Trigonal BaSc2Ni9 from first principles

The starting structure is a guess, made by putting other elements into a known structure and scaling its cell.

The DFT code relaxed the cell in PBEsol, with the DFT code's soft PAW datasets, plane waves to 420 eV, Gaussian smearing of 0.1 eV. A copy was also relaxed with the machine-learned potential SevenNet-l3i5 and r2SCAN.

Computing times, on virtual CPUs of a shared AMD EPYC server
Method | k-points | One run
PBEsol | 7×7×7 | 62 s on 2 CPUs
r2SCAN | 7×7×7 | 72 s on 2 CPUs
SevenNet-l3i5 | n/a | under 1 s on 1 CPU
One run is the wall time to compute the 12-atom cell from scratch, at fixed geometry with those k-points, plus any analysis of its bands, orbitals and charges, which differs between methods.

The density of states is a broadened average over interpolated bands, and can be 20% or more from the value at the Fermi level itself. The spins were started parallel, and another order may lie lower. The k-mesh alone can make changes of about 3% in the density of states, so its trend here is hardly resolved.

Formation energy (eV/atom): PBEsol gives −0.238, SevenNet-l3i5 gives −0.228
Bulk modulus (GPa): PBEsol gives 143, SevenNet-l3i5 gives 125
Density of states within 0.4 eV of E_F (states/eV per atom): PBEsol gives 1.07, r2SCAN gives 0.88
Shear modulus (GPa): PBEsol gives 52, SevenNet-l3i5 gives 42

At 0 K, PBEsol finds no imaginary vibration at the zone centre.

data_BaSc2Ni9
_symmetry_space_group_name_H-M 'R-3m'
_symmetry_Int_Tables_number 166
_cell_length_a 4.9
_cell_length_b 4.9
_cell_length_c 23.55
_cell_angle_alpha 90
_cell_angle_beta 90
_cell_angle_gamma 120
loop_
_atom_site_label
_atom_site_fract_x
_atom_site_fract_y
_atom_site_fract_z
Sc1 0 0 0.1423
Ni1 0 0 0.5
Ni2 0 0 0.3326
Ni3 0.5017 0.0034 0.087
Ba1 0 0 0